Relaxed structures: amorphous SiO2/HfO2 with an oxide layer of 75% In and 25% Zr

Each slab has the added oxide between SiO2 below and HfO2 above. Learned potentials melted, quenched and relaxed it. DFT then relaxed only its middle, for up to 12 steps.

A slab (Hf24In6O109Si24Zr2), relaxed in r2SCAN:
165
Lattice="10.5 0 0 0 10.5 0 0 0 29" pbc="T T F"
O 5.556 5.339 5.258
O 2.915 6.08 5.285
O 3.831 10.454 5.297
O 4.749 7.971 5.379
O 6.627 9.704 5.401
O 1.243 9.675 5.532
O 7.293 3.114 5.81
Si 4.431 6.442 5.763
O 9.223 9.119 5.8
Si 5.069 9.499 5.837
O 1.045 4.351 5.919
O 0.517 7.113 5.917
Si 2.395 0.167 6.096
O 1.891 1.73 6.15
O 9.864 2.401 6.221
Si 1.555 5.878 6.174
Si 6.113 4.17 6.256
Si 0.204 8.68 6.309
Si 7.862 9.688 6.478
Si 0.844 2.901 6.655
O 4.822 3.277 6.729
Si 8.362 2.306 6.787
O 8.015 0.734 6.967
O 4.457 6.346 7.377
O 5.171 9.845 7.436
O 6.718 4.893 7.595
O 2.683 10.059 7.582
O 7.599 8.615 7.693
O 1.917 5.953 7.755
O 0.293 8.938 7.916
Si 4.509 2.993 8.308
O 8.348 3.036 8.258
O 0.941 3.118 8.268
Si 3.371 5.82 8.44
Si 4.021 10.445 8.418
O 3.85 1.557 8.507
Si 7.117 3.914 8.839
O 3.652 4.265 8.858
O 5.885 2.911 9.149
Si 7.843 8.8 9.322
Si 0.222 8.727 9.534
O 3.612 6.754 9.71
O 9.239 8.001 9.708
O 3.883 9.565 9.744
Si 0.492 2.983 9.785
O 8.084 10.363 9.763
O 9.785 1.958 10.103
O 7.534 4.798 10.086
O 0.023 4.477 10.172
O 1.604 8.152 10.202
Si 3.235 8.18 10.344
O 6.601 8.256 10.286
O 0.096 10.1 10.381
Si 9.299 0.533 10.627
O 1.771 2.606 10.741
In 7.407 6.035 11.621
Si 10.316 4.743 11.745
O 4.143 8.174 11.707
Si 5.731 8.67 11.705
O 9.604 6.163 11.961
O 5.82 10.197 12.12
O 8.868 0.596 12.225
Si 2.096 3.146 12.235
O 5.406 5.373 12.325
O 9.386 3.582 12.396
O 1.311 4.564 12.435
O 6.223 2.799 12.618
O 3.644 3.347 12.553
O 6.523 7.697 12.746
Si 5.113 3.901 12.927
O 9.274 8.575 12.857
O 1.563 1.982 13.247
Si 9.081 10.013 13.434
In 6.201 0.99 13.603
O 7.733 5.557 13.777
In 9.627 6.93 13.988
Zr 8.682 3.807 14.209
O 0.025 10.4 14.213
In 5.877 6.359 14.285
Si 0.832 1.349 14.501
O 7.827 10.14 14.54
O 5.225 4.279 14.585
O 10.187 5.04 14.73
O 7.484 2.188 14.869
O 10.131 2.293 15.036
O 1.008 7.513 15.112
O 4.908 1.386 15.34
O 1.852 0.746 15.611
O 8.641 7.65 15.684
O 5.703 7.704 15.838
In 1.269 5.574 15.904
Hf 0.986 9.252 16.074
Zr 5.991 3.108 16.156
Hf 7.391 8.868 16.249
O 7.925 4.021 16.346
O 2.628 4.166 16.266
Hf 8.807 1.599 16.529
O 2.954 9.23 16.551
O 9.484 10.252 16.847
Hf 3.666 0.705 16.878
O 7.035 1.713 17.39
In 4.182 7.739 17.45
O 5.168 5.261 17.461
O 5.222 9.814 17.488
O 0.022 5.667 17.585
O 4.693 2.519 17.653
O 9.879 2.658 17.788
O 0.738 8.704 17.894
Hf 3.462 4.205 18.053
Hf 8.822 4.632 18.09
O 2.28 1.59 18.163
O 2.716 6.343 18.206
O 7.758 8.909 18.246
O 7.754 6.24 18.407
Hf 9.699 9.323 18.918
Hf 0.779 2.347 19.23
O 7.271 3.865 19.211
Hf 6.118 5.654 19.249
Hf 6.171 2.159 19.326
O 1.935 4.116 19.331
Hf 0.957 5.983 19.308
Hf 6.124 9.615 19.337
O 5.182 7.603 19.431
O 7.37 0.607 19.695
O 10.242 0.597 19.709
O 4.78 0.628 19.758
O 4.761 4.076 19.791
O 10.028 4.29 19.773
O 10.063 7.515 19.81
O 0.77 2.352 21.409
O 6.02 2.352 21.407
O 0.771 5.852 21.411
O 6.021 5.854 21.409
O 0.774 9.347 21.414
O 6.022 9.35 21.41
O 3.493 2.36 21.603
O 8.743 2.351 21.601
O 3.492 5.863 21.605
O 8.744 5.855 21.605
O 3.493 9.358 21.604
O 8.745 9.352 21.604
Hf 4.609 0.608 21.89
Hf 9.859 0.603 21.892
Hf 4.608 4.111 21.891
Hf 9.858 4.103 21.892
Hf 4.611 7.609 21.893
Hf 9.862 7.604 21.896
Hf 2.023 2.358 22.993
Hf 7.271 2.351 22.991
Hf 2.023 5.859 22.997
Hf 7.274 5.853 22.994
Hf 2.026 9.356 22.998
Hf 7.274 9.352 22.994
O 0.728 0.608 23.366
O 3.169 0.61 23.416
O 5.976 0.606 23.366
O 8.418 0.602 23.416
O 0.727 4.109 23.367
O 3.169 4.11 23.417
O 5.977 4.107 23.365
O 8.418 4.101 23.415
O 0.732 7.603 23.372
O 3.175 7.611 23.424
O 5.981 7.604 23.367
O 8.423 7.604 23.422

A slab (Hf24In6O109Si24Zr2), relaxed in r2SCAN:
165
Lattice="10.5 0 0 0 10.5 0 0 0 29" pbc="T T F"
O 7.792 6.409 5.351
O 9.318 0.576 5.465
O 4.4 3.028 5.542
O 6.5 4.325 5.504
O 5.131 6.697 5.459
O 0.735 9.336 5.489
O 9.634 3.344 5.635
O 1.735 3.892 5.727
O 2.828 7.731 5.748
O 7.236 1.981 5.79
O 10.344 5.91 5.843
Si 6.416 5.857 5.926
Si 8.843 1.992 6.125
Si 5.953 2.95 6.106
O 9.013 8.357 6.105
Si 0.259 4.372 6.246
Si 9.833 9.723 6.201
Si 9.035 6.769 6.307
Si 2.049 9.017 6.346
Si 3.193 3.701 6.455
O 2.794 10.474 6.454
Si 3.943 6.858 6.562
O 3.531 5.275 6.936
O 3.059 2.506 7.577
O 6.294 5.914 7.555
O 9.304 1.963 7.694
O 5.747 2.725 7.695
Si 2.815 0.906 7.806
O 4.352 7.884 7.798
O 1.593 8.544 7.829
O 9.842 10.011 7.801
O 0.318 4.396 7.873
O 8.743 6.346 7.88
Si 10.226 0.905 8.528
O 1.346 0.961 8.497
O 3.918 0.04 8.692
Si 7.461 5.685 8.657
O 7.516 4.09 8.974
Si 4.351 8.985 9.021
Si 6.323 3.032 9.146
O 1.587 6.393 9.209
Si 0.544 5.155 9.305
Si 1.717 7.999 9.343
O 5.83 9.072 9.652
O 6.948 1.681 9.764
O 3.16 8.403 9.979
O 9.907 0.635 10.12
O 5.154 3.553 10.158
O 1.129 3.938 10.192
O 9.808 5.819 10.163
O 7.316 6.219 10.178
O 0.556 8.657 10.264
O 8.267 8.374 10.613
Si 8.698 6.81 10.883
Si 6.756 8.938 10.994
Si 0.179 10.027 11.072
Si 7.13 1.437 11.342
O 3.497 1.815 11.306
O 1.57 0.198 11.543
Si 4.661 2.914 11.568
O 7.189 10.385 11.619
O 8.334 2.369 11.931
In 0.607 3.674 12.038
O 5.894 8.167 12.084
O 5.888 2.054 12.192
Si 2.549 1.094 12.413
O 9.181 6.785 12.433
O 9.927 9.662 12.447
O 4.166 3.957 12.69
O 1.758 2.345 13.154
Si 8.152 3.109 13.384
O 9.617 3.833 13.443
O 1.471 5.016 13.493
O 3.319 0.337 13.598
O 7.116 4.327 13.591
Zr 9.412 8.37 13.827
In 5.535 8.392 14.065
Zr 2.968 3.844 14.238
O 7.592 8.98 14.253
O 8.033 1.979 14.511
Hf 10.227 5.455 14.581
O 5.712 6.413 14.552
Si 6.968 5.476 14.791
O 0.534 7.343 14.763
O 8.41 6.294 14.879
O 5.736 10.421 15.181
Hf 7.765 0.235 15.307
O 3.752 8.575 15.261
O 9.666 9.811 15.422
Hf 3.771 0.353 15.531
O 3.368 2.397 15.594
In 2.43 7.067 15.618
O 3.078 5.089 15.881
O 0.203 4.607 16.151
O 6.826 4.64 16.166
O 2.28 10.211 16.767
O 7.782 0.325 17.287
In 10.376 9.265 17.276
O 5.068 2.593 17.592
Hf 3.259 3.65 17.551
O 1.551 7.791 17.562
O 1.554 2.45 17.677
O 4.841 10.385 17.688
O 5.089 7.891 17.834
O 8.454 8.246 17.77
O 8.474 2.931 17.852
Hf 6.605 3.882 17.948
In 10.429 3.801 17.989
Hf 3.303 9.072 18.092
Hf 6.654 9.314 18.152
O 4.693 4.933 18.364
O 2.006 4.943 18.545
O 10.245 0.243 18.729
O 10.011 5.59 18.939
O 7.048 5.567 19.025
Hf 8.468 1.404 19.179
Hf 1.485 1.3 19.31
In 5.001 1.342 19.313
Hf 1.343 6.594 19.305
Hf 5.184 6.553 19.306
Hf 8.578 6.901 19.297
O 2.841 10.312 19.512
O 6.849 0.099 19.613
O 3.223 2.562 19.673
O 3.246 7.544 19.666
O 10.259 2.554 19.809
O 6.773 2.688 19.757
O 6.748 7.965 19.794
O 10.308 7.952 19.806
O 1.5 1.454 21.426
O 4.997 1.455 21.426
O 8.498 1.456 21.428
O 1.5 6.705 21.418
O 5 6.706 21.418
O 8.502 6.706 21.42
O 1.5 3.981 21.616
O 4.997 3.981 21.613
O 8.499 3.982 21.616
O 1.499 9.233 21.616
O 5.005 9.234 21.615
O 8.503 9.235 21.612
Hf 3.248 2.864 21.908
Hf 6.747 2.866 21.905
Hf 10.248 2.866 21.907
Hf 3.252 8.118 21.899
Hf 6.753 8.118 21.899
Hf 10.25 8.117 21.901
Hf 1.5 0.201 23.01
Hf 5.002 0.201 23.009
Hf 8.502 0.202 23.009
Hf 1.501 5.453 23.003
Hf 4.999 5.454 23.001
Hf 8.5 5.454 23.003
O 3.248 1.494 23.384
O 6.745 1.498 23.382
O 10.252 1.496 23.382
O 3.25 4.304 23.433
O 6.748 4.308 23.427
O 10.249 4.306 23.431
O 3.248 6.746 23.371
O 6.75 6.749 23.373
O 10.253 6.747 23.375
O 3.253 9.552 23.429
O 6.755 9.555 23.431
O 10.248 9.553 23.434

A slab (Hf24In6O109Si24Zr2), relaxed in r2SCAN:
165
Lattice="10.5 0 0 0 10.5 0 0 0 29" pbc="T T F"
O 3.676 7.601 5.127
O 5.307 5.463 5.342
O 3.082 10.198 5.261
O 2.122 2.226 5.423
O 2.661 4.949 5.417
O 0.123 4.007 5.619
O 5.762 9.239 5.634
Si 3.829 6.07 5.724
Si 4.127 9.036 5.806
O 0.396 0.261 5.852
O 7.866 4.524 5.876
O 7.292 7.121 5.867
O 8.358 9.813 5.931
Si 1.979 0.696 5.999
O 8.884 2.026 5.977
Si 1.704 3.715 5.98
Si 6.698 5.622 6.223
Si 9.169 3.607 6.301
Si 7.172 8.71 6.3
Si 9.377 0.523 6.429
O 3.804 6.419 7.307
O 4.008 9.13 7.423
O 2.336 0.606 7.594
O 1.901 3.538 7.583
O 6.119 5.39 7.775
O 9.402 3.874 7.886
O 7.287 8.563 7.934
O 9.405 0.626 8.056
O 8.967 6.445 8.17
Si 3.455 10.267 8.418
Si 4.685 5.792 8.498
Si 9.754 5.168 8.791
O 0.86 5.498 8.843
Si 8.414 7.812 8.844
O 4.608 0.813 8.941
Si 2.033 4.372 8.947
O 9.755 8.756 8.963
O 3.61 4.751 9.147
Si 9.504 10.292 9.424
O 2.722 9.489 9.611
O 5.08 6.785 9.714
O 1.573 3.547 10.248
O 0.165 0.506 10.289
O 9.245 4.807 10.327
O 7.916 7.5 10.311
O 8.172 10.149 10.389
Si 4.707 1.248 10.541
O 3.81 2.538 10.876
O 6.205 1.615 11.008
Si 5.064 7.371 11.228
Si 7.655 8.834 11.219
Si 3.035 9.384 11.19
O 6.041 8.691 11.37
O 4.1 0.067 11.483
Si 2.428 3.049 11.521
O 3.572 7.929 11.561
Si 0.758 0.468 11.788
Si 8.898 4.545 11.895
O 1.658 9.645 11.976
O 8.163 3.002 12.141
O 1.564 1.82 12.152
Si 6.687 2.235 12.438
O 5.437 6.351 12.402
O 8.058 5.662 12.621
O 8.387 8.582 12.606
O 2.665 4.175 12.656
O 10.246 4.107 12.783
O 10.108 0.357 12.903
O 5.649 3.187 13.125
O 7.196 1.005 13.404
In 9.616 2.233 13.665
In 4.534 4.797 13.655
O 1.011 7.363 13.694
Zr 7.108 7.09 13.83
In 1.147 5.285 13.915
In 10.078 8.848 13.969
O 6.379 8.996 14.361
Si 7.102 10.393 14.653
O 3.043 5.726 14.831
O 8.845 7.213 14.793
O 5.935 5.845 14.938
O 1.858 9.782 14.971
O 8.707 10.125 15.023
In 2.36 7.742 15.306
O 10.24 1.993 15.543
O 0 4.913 15.674
O 6.743 0.768 15.993
O 4.741 3.517 16.11
Si 1.752 0.105 16.363
O 2.333 1.608 16.408
O 8.179 2.89 16.537
Zr 9.395 6.502 16.608
O 0.566 7.632 16.573
O 4.004 7.708 16.564
Hf 8.828 0.811 16.76
Hf 5.006 5.907 16.764
O 0.24 10.366 16.921
O 7.356 7.073 17.023
Hf 10.264 3.418 17.136
Hf 6.367 2.697 17.224
Hf 3.288 3.039 17.415
O 2.417 9.715 17.61
O 3.391 5.139 17.714
O 6.129 4.588 18.003
O 9.219 4.897 17.964
O 8.713 9.669 18.017
O 1.493 3.742 18.192
O 5.641 9.568 18.203
O 9.826 1.843 18.328
Hf 0.453 8.827 18.374
O 4.615 1.996 18.491
Hf 3.813 8.552 18.502
Hf 7.251 8.328 18.554
O 7.17 1.489 18.68
O 5.143 6.992 18.699
O 9.561 7.335 18.679
O 2.094 7.412 19.053
Hf 2.194 5.404 19.469
Hf 5.601 0.483 19.683
In 9.043 0.609 19.799
Hf 5.829 5.466 19.836
Hf 9.041 5.7 19.833
O 7.341 6.921 19.98
O 0.195 9.749 20.098
O 3.923 4.692 20.245
O 0.382 4.925 20.245
O 4.039 9.727 20.167
O 7.501 4.409 20.292
O 7.291 9.851 20.252
O 2.147 0.552 21.898
O 5.647 0.555 21.892
O 9.138 0.554 21.894
O 2.149 5.803 21.902
O 5.651 5.806 21.904
O 9.14 5.804 21.906
O 2.151 3.275 22.091
O 5.648 3.277 22.096
O 9.146 3.278 22.094
O 2.15 8.524 22.093
O 5.653 8.524 22.097
O 9.149 8.524 22.093
Hf 0.399 4.391 22.383
Hf 3.9 4.391 22.384
Hf 7.397 4.394 22.387
Hf 0.399 9.639 22.379
Hf 3.902 9.638 22.377
Hf 7.399 9.64 22.378
Hf 2.149 1.802 23.481
Hf 5.647 1.8 23.48
Hf 9.145 1.803 23.48
Hf 2.15 7.054 23.485
Hf 5.651 7.053 23.49
Hf 9.148 7.055 23.489
O 0.391 0.507 23.85
O 3.901 0.504 23.851
O 7.394 0.507 23.852
O 0.4 2.947 23.903
O 3.896 2.947 23.91
O 7.397 2.949 23.91
O 0.4 5.757 23.857
O 3.899 5.757 23.859
O 7.396 5.757 23.868
O 0.4 8.2 23.908
O 3.9 8.199 23.908
O 7.402 8.202 23.912

A slab (Hf24In6O109Si24Zr2), relaxed in r2SCAN:
165
Lattice="10.5 0 0 0 10.5 0 0 0 29" pbc="T T F"
O 2.317 4.683 5.185
O 10.159 4.002 5.348
O 4.77 3.497 5.379
O 4.715 6.122 5.456
O 7.372 3.883 5.737
Si 3.841 4.795 5.778
O 1.594 2.268 5.959
Si 1.159 3.825 5.974
O 6.919 7.622 5.99
O 6.469 1.469 6.211
O 2.811 0.039 6.332
Si 6.066 3.047 6.262
Si 8.874 3.632 6.299
O 8.157 9.908 6.332
Si 5.41 7.195 6.466
O 4.389 8.449 6.534
O 8.982 2.022 6.593
O 9.612 7.793 6.746
Si 7.846 0.887 6.888
Si 8.081 8.376 6.873
Si 2.26 1.358 7.108
Si 3.17 9.232 7.225
O 3.602 4.779 7.377
O 1.856 8.238 7.391
O 1.033 4.197 7.561
O 8.996 4.578 7.622
O 5.712 3.369 7.834
O 3.384 2.216 7.92
Si 0.318 7.854 7.867
O 5.585 6.609 7.981
O 1.217 0.791 8.211
Si 4.162 3.597 8.319
O 7.567 8.204 8.433
O 7.768 0.681 8.474
Si 10.361 4.846 8.475
O 0.245 6.421 8.64
O 3.718 9.927 8.601
O 10.392 9.069 8.843
Si 6.613 7.129 9.109
Si 0.536 10.431 9.389
Si 7.132 1.014 9.941
O 4.066 3.885 9.892
O 7.553 6.048 9.854
O 5.802 0.083 10.035
O 10.256 4.205 9.97
O 9.925 0.857 10.064
O 6.744 2.575 10.144
Si 4.23 10.334 10.068
O 5.783 7.727 10.347
O 3.599 6.309 10.618
O 1.498 9.963 10.61
O 3.462 1.069 10.81
O 3.834 9.076 11.024
Si 4.211 4.878 11.138
Si 4.397 7.606 11.181
O 7.942 0.739 11.388
Si 9.886 4.115 11.542
Si 7.307 5.91 11.456
Si 2.143 0.561 11.649
O 5.833 5.114 11.61
Si 9.797 1.072 11.687
O 0.957 1.596 11.908
O 8.414 4.788 11.862
O 9.336 2.644 12.068
In 7.152 2.776 12.095
O 3.603 4.413 12.547
O 0.519 4.7 12.489
O 7.497 7.125 12.468
O 4.58 7.287 12.746
O 9.835 10.396 12.829
O 2.647 10.436 13.05
O 0.157 7.398 13.719
In 6.173 8.127 13.722
O 6.36 3.518 13.763
Hf 1.178 5.785 13.985
Zr 4.861 5.013 14.123
Hf 9.602 9.001 14.139
O 5.083 10.138 14.253
Si 3.435 10.149 14.402
O 3.022 5.885 14.843
O 7.687 9.029 14.756
O 2.937 8.755 15.046
O 5.507 6.68 15.086
O 7.919 1.205 15.334
O 2.946 0.838 15.445
O 0.419 5.15 15.629
In 7.073 3.042 15.699
O 5.176 4.267 15.938
O 10.425 9.263 15.878
Hf 6.482 10.474 15.857
Zr 3.804 7.343 16.126
O 8.047 4.821 16.288
O 5.534 1.634 16.458
O 5.244 8.788 16.546
Si 2.821 0.941 17.021
Hf 9.726 5.016 17.149
O 2.113 7.491 17.586
Hf 0.394 8.608 17.615
O 2.323 2.363 17.663
In 5.888 5.03 17.726
O 9.8 3.111 17.809
O 1.676 10.432 17.76
O 4.032 0.298 17.903
O 9.721 7.038 18.01
O 6.837 10.41 18.048
O 7.052 3.153 18.063
O 4.359 6.505 18.115
O 7.037 6.731 18.104
In 0.263 1.429 18.415
Hf 5.549 1.751 18.504
In 5.822 8.391 18.451
O 9.744 9.906 18.643
O 4.613 3.622 18.75
O 9.469 4.997 19.389
Hf 2.867 6.967 19.437
Hf 2.924 3.167 19.587
Hf 8.357 3.322 19.587
Hf 8.283 6.606 19.611
Hf 8.137 10.454 19.647
O 4.191 8.638 19.723
Hf 2.987 10.28 19.662
O 9.344 1.597 19.927
O 2.153 5.074 19.9
O 4.143 1.481 20.02
O 1.624 8.589 19.989
O 1.624 1.506 20.078
O 6.869 1.567 20.108
O 7.033 5.037 20.122
O 7.301 8.553 20.069
O 2.894 3.308 21.732
O 8.145 3.305 21.735
O 2.889 6.815 21.73
O 8.142 6.804 21.734
O 2.896 10.306 21.727
O 8.147 10.299 21.735
O 0.369 3.308 21.923
O 5.621 3.306 21.929
O 0.365 6.808 21.923
O 5.616 6.806 21.926
O 0.37 10.307 21.922
O 5.621 10.306 21.928
Hf 1.486 1.557 22.213
Hf 6.736 1.555 22.221
Hf 1.483 5.059 22.214
Hf 6.733 5.058 22.22
Hf 1.485 8.558 22.212
Hf 6.735 8.556 22.219
Hf 4.149 3.305 23.316
Hf 9.401 3.305 23.316
Hf 4.146 6.807 23.314
Hf 9.399 6.806 23.316
Hf 4.149 10.305 23.313
Hf 9.404 10.303 23.315
O 0.05 1.555 23.736
O 2.857 1.558 23.684
O 5.298 1.555 23.742
O 8.11 1.558 23.691
O 0.048 5.057 23.739
O 2.854 5.061 23.685
O 5.295 5.056 23.742
O 8.107 5.058 23.689
O 0.05 8.556 23.738
O 2.857 8.562 23.685
O 5.297 8.554 23.741
O 8.107 8.555 23.692

A slab (Hf24In6O109Si24Zr2), relaxed in r2SCAN:
165
Lattice="10.5 0 0 0 10.5 0 0 0 29" pbc="T T F"
O 1.498 8.148 5.108
O 4.139 8.991 5.238
O 9.318 9.075 5.21
O 3.448 6.298 5.528
O 6.758 9.815 5.477
Si 2.994 7.885 5.711
Si 0.307 8.926 5.899
O 0.81 10.486 6.002
Si 8.231 9.89 6.136
Si 5.265 9.789 6.164
O 5.073 0.924 6.338
O 8.931 0.849 6.527
O 4.364 3.748 6.569
O 0.397 2.699 6.78
Si 3.603 5.219 6.789
Si 0.012 1.104 6.891
Si 4.455 2.186 7.175
O 2.082 4.79 7.219
O 2.825 8.132 7.319
O 10.45 8.149 7.317
O 2.952 1.601 7.374
O 5.263 8.869 7.541
O 8.076 9.159 7.569
Si 1.056 3.74 7.889
O 4.382 6.175 7.896
O 8.307 6.559 7.988
Si 9.045 8.014 8.147
Si 4.171 7.804 8.177
O 0.596 0.721 8.389
O 5.297 2.321 8.574
Si 2.056 1.378 8.707
O 6.665 4.502 8.689
O 10.365 4.466 8.695
O 1.79 2.917 9.123
Si 7.45 5.834 9.189
O 3.077 0.457 9.542
Si 6.069 3.292 9.602
O 3.741 8.312 9.676
O 9.153 8.336 9.71
O 6.485 6.874 9.935
Si 10.097 4.992 10.201
O 8.489 5.179 10.306
O 7.169 2.411 10.515
Si 3.566 9.73 10.459
O 0.202 6.448 10.589
O 5.069 3.87 10.74
Si 9.754 7.705 11.061
O 5.006 9.893 11.197
O 0.219 3.978 11.304
O 0.195 8.861 11.63
O 2.511 9.948 11.662
In 6.656 7.092 11.965
Si 7.197 2.243 12.13
O 8.663 7.362 12.184
Si 5.157 4.248 12.331
Si 1.482 9.085 12.521
O 5.213 5.816 12.592
O 6.131 1.133 12.672
Si 5.495 10.137 12.713
O 6.737 3.701 12.781
Si 0.636 4.212 12.841
O 8.582 1.798 12.893
O 2.352 7.774 12.857
O 4.073 3.388 13.128
O 1.843 5.245 13.121
O 6.449 8.891 13.14
O 1.103 2.778 13.478
O 9.796 4.663 13.651
O 0.977 9.806 13.867
O 4.324 10.22 13.875
Si 2.196 6.594 13.952
In 3.788 1.784 14.282
Si 8.535 1.585 14.526
Zr 8.106 4.743 14.628
O 7.377 6.547 14.602
O 3.531 6.649 14.865
O 0.907 6.991 14.876
O 7.746 0.249 15.019
In 7.696 8.523 14.971
Si 0.989 2.481 15.073
O 10.076 1.529 15.188
O 7.743 2.789 15.199
In 4.097 8.529 15.333
O 2.053 1.31 15.429
O 5.144 1.966 15.729
Zr 0.653 10.009 15.761
O 1.352 3.789 15.926
O 9.433 8.908 16.14
O 5.946 9.028 16.14
In 0.399 5.71 16.289
O 2.379 9.174 16.349
O 9.081 4.739 16.373
Hf 6.309 0.751 16.561
O 4.835 0.014 17.889
O 7.143 2.112 17.869
O 0.486 7.432 17.936
O 0.25 2.281 17.966
O 7.518 7.526 18.034
O 0.474 10.046 18.005
O 4.08 4.922 18.077
O 3.988 7.804 18.069
O 7.548 10.066 18.067
O 3.922 2.389 18.171
O 0.448 4.816 18.175
In 2.156 3.463 18.284
Hf 9.151 3.582 18.302
O 7.326 4.665 18.255
Hf 9.207 8.699 18.324
Hf 2.146 8.644 18.373
Hf 5.823 8.697 18.407
Hf 5.584 3.537 18.537
Hf 0.366 0.973 19.545
Hf 3.975 0.938 19.597
Hf 7.472 6.133 19.629
Hf 3.961 6.153 19.62
Hf 7.413 0.874 19.668
Hf 0.493 6.127 19.71
O 2.114 1.902 19.831
O 9.057 2.06 19.753
O 5.742 7.224 19.84
O 2.194 7.252 19.846
O 9.254 7.262 19.82
O 2.418 9.921 19.891
O 5.714 2.042 19.973
O 9.236 4.718 20.032
O 9.244 9.977 20.016
O 5.646 4.742 20.146
O 2.231 4.758 20.086
O 5.794 9.915 20.109
O 0.483 0.613 21.748
O 3.968 0.606 21.743
O 7.488 0.608 21.748
O 0.484 5.862 21.743
O 3.984 5.859 21.746
O 7.466 5.861 21.748
O 0.478 3.339 21.945
O 3.977 3.329 21.929
O 7.473 3.335 21.935
O 0.483 8.585 21.935
O 3.981 8.582 21.937
O 7.484 8.585 21.945
Hf 2.231 4.453 22.227
Hf 5.723 4.455 22.23
Hf 9.225 4.45 22.228
Hf 2.232 9.703 22.229
Hf 5.731 9.697 22.227
Hf 9.235 9.704 22.234
Hf 0.479 1.867 23.332
Hf 3.975 1.866 23.324
Hf 7.475 1.869 23.326
Hf 0.483 7.119 23.326
Hf 3.98 7.115 23.33
Hf 7.479 7.114 23.332
O 2.227 0.575 23.704
O 5.725 0.575 23.69
O 9.233 0.576 23.706
O 2.232 5.825 23.698
O 5.725 5.823 23.709
O 9.228 5.825 23.694
O 2.232 3.017 23.755
O 5.722 3.015 23.755
O 9.221 3.016 23.754
O 2.23 8.267 23.756
O 5.729 8.265 23.757
O 9.235 8.265 23.758

A slab (Hf24In6O109Si24Zr2), relaxed in r2SCAN:
165
Lattice="10.5 0 0 0 10.5 0 0 0 29" pbc="T T F"
O 9.98 6.447 5.183
O 8.835 9.25 5.204
O 1.002 4.284 5.529
O 8.344 1.584 5.611
Si 9.176 7.733 5.822
O 3.7 4.014 5.947
O 8.813 4.104 5.925
O 4.013 0.08 5.985
Si 10.143 5.045 6.024
O 7.734 7.048 6.014
O 5.351 8.254 5.978
Si 8.335 0.041 6.133
O 2.123 1.965 6.05
O 6.27 3.27 6.195
Si 7.845 2.907 6.446
Si 2.203 3.553 6.355
O 1.362 9.98 6.409
O 6.756 10.362 6.472
Si 2.582 0.539 6.637
O 5.545 5.747 6.565
Si 5.262 9.753 6.601
Si 6.294 7.138 6.695
Si 5.084 4.227 6.763
O 10.095 8.07 7.118
O 9.394 0.018 7.388
Si 0.196 9.522 7.474
O 10.331 5.324 7.626
O 1.98 3.914 7.943
O 7.871 2.614 8.061
O 2.798 0.661 8.237
O 6.611 7.559 8.242
O 4.989 9.603 8.188
O 4.756 4.007 8.333
Si 0.583 4.335 8.673
O 10.26 2.956 8.845
O 0.914 9.46 8.923
Si 6.135 8.853 9.07
O 7.477 9.649 9.424
Si 1.937 0.082 9.503
Si 7.501 2.892 9.637
Si 5.007 4.437 9.854
O 6.568 4.153 10.044
O 0.819 5.149 10.042
O 6.734 1.531 10.132
O 1.168 1.284 10.191
Si 10.142 2.116 10.313
O 4.807 5.968 10.406
Si 7.728 0.307 10.516
O 9.286 0.684 10.46
O 5.503 8.458 10.488
O 8.738 3.084 10.615
O 2.804 9.707 10.62
O 3.965 3.585 10.765
O 1.549 7.392 11.174
Si 5.244 7.177 11.387
Si 1.02 5.873 11.457
Si 2.558 8.526 11.684
O 0.221 2.755 11.762
O 7.263 10.24 11.983
Si 3.435 3.997 12.23
O 2.222 5.065 12.24
O 3.916 7.679 12.257
O 10.22 5.962 12.411
O 6.43 6.889 12.47
O 2.727 2.587 12.84
Si 1.085 2.352 12.992
O 2.193 9.141 13.145
O 4.784 0.036 13.186
O 4.607 4.408 13.206
Si 6.416 0.107 13.317
O 9.829 9.033 13.477
In 8.166 7.938 13.595
O 1.093 0.909 13.763
O 6.72 1.582 13.875
In 9.683 4.865 14.019
In 6.039 5.491 14.081
Zr 3.376 0.931 14.235
O 0.533 3.322 14.17
O 6.857 9.395 14.344
O 8.013 6.049 14.556
In 3.553 8.111 14.572
Hf 0.762 9.344 14.684
O 8.581 3.369 15.129
O 4.481 2.378 15.35
O 4.952 6.862 15.275
O 1.634 7.593 15.336
O 3.025 9.968 15.425
Zr 10.19 2.07 15.667
Hf 6.845 2.412 15.671
O 8.845 8.099 15.84
O 2.043 2.156 15.866
O 8.463 1.109 15.992
O 6.119 4.487 16.007
O 10.343 5.331 16.02
O 0.432 0.134 16.27
Si 3.32 3.053 16.274
In 7.715 9.751 16.369
O 5.917 0.359 16.501
O 3.25 4.652 16.49
Hf 8.794 6.357 16.803
In 1.588 6.176 16.969
Hf 5.079 5.889 17.122
O 0.058 2.52 17.603
O 6.792 6.897 17.644
O 3.453 7.138 17.672
O 3.52 2.409 17.802
O 6.585 2.393 17.766
O 10.368 7.142 17.839
Hf 1.512 0.924 17.931
Hf 5.067 0.873 18.198
O 3.183 10.315 18.323
O 8.293 9.319 18.372
O 8.601 4.691 18.503
O 5.053 4.66 18.817
O 1.591 4.742 18.851
O 0.442 10.291 18.994
O 5.483 9.705 19.139
Hf 10.249 3.619 19.218
Hf 3.481 8.475 19.23
Hf 6.957 3.558 19.262
Hf 6.883 8.219 19.287
Hf 10.204 8.514 19.275
Hf 3.268 3.718 19.375
O 1.655 2.266 19.707
O 5.114 2.224 19.834
O 8.62 2.466 19.814
O 5.059 7.32 19.83
O 1.649 7.782 19.769
O 8.603 7.341 19.903
O 3.354 3.424 21.42
O 6.859 3.428 21.423
O 10.356 3.425 21.417
O 3.369 8.678 21.428
O 6.865 8.679 21.433
O 10.36 8.674 21.43
O 3.36 0.901 21.618
O 6.861 0.905 21.624
O 10.361 0.9 21.611
O 3.36 6.154 21.615
O 6.86 6.155 21.622
O 10.361 6.154 21.616
Hf 1.609 2.019 21.902
Hf 5.109 2.02 21.909
Hf 8.612 2.02 21.905
Hf 1.611 7.27 21.91
Hf 5.112 7.271 21.914
Hf 8.612 7.273 21.915
Hf 3.357 4.684 23.002
Hf 6.859 4.685 23.006
Hf 10.358 4.683 23
Hf 3.362 9.936 23.009
Hf 6.862 9.937 23.014
Hf 10.363 9.938 23.007
O 1.609 0.587 23.433
O 5.109 0.587 23.438
O 8.615 0.588 23.435
O 1.607 3.394 23.37
O 5.108 3.394 23.376
O 8.609 3.396 23.374
O 1.609 5.834 23.431
O 5.106 5.833 23.438
O 8.611 5.835 23.435
O 1.614 8.645 23.379
O 5.112 8.647 23.384
O 8.612 8.646 23.387
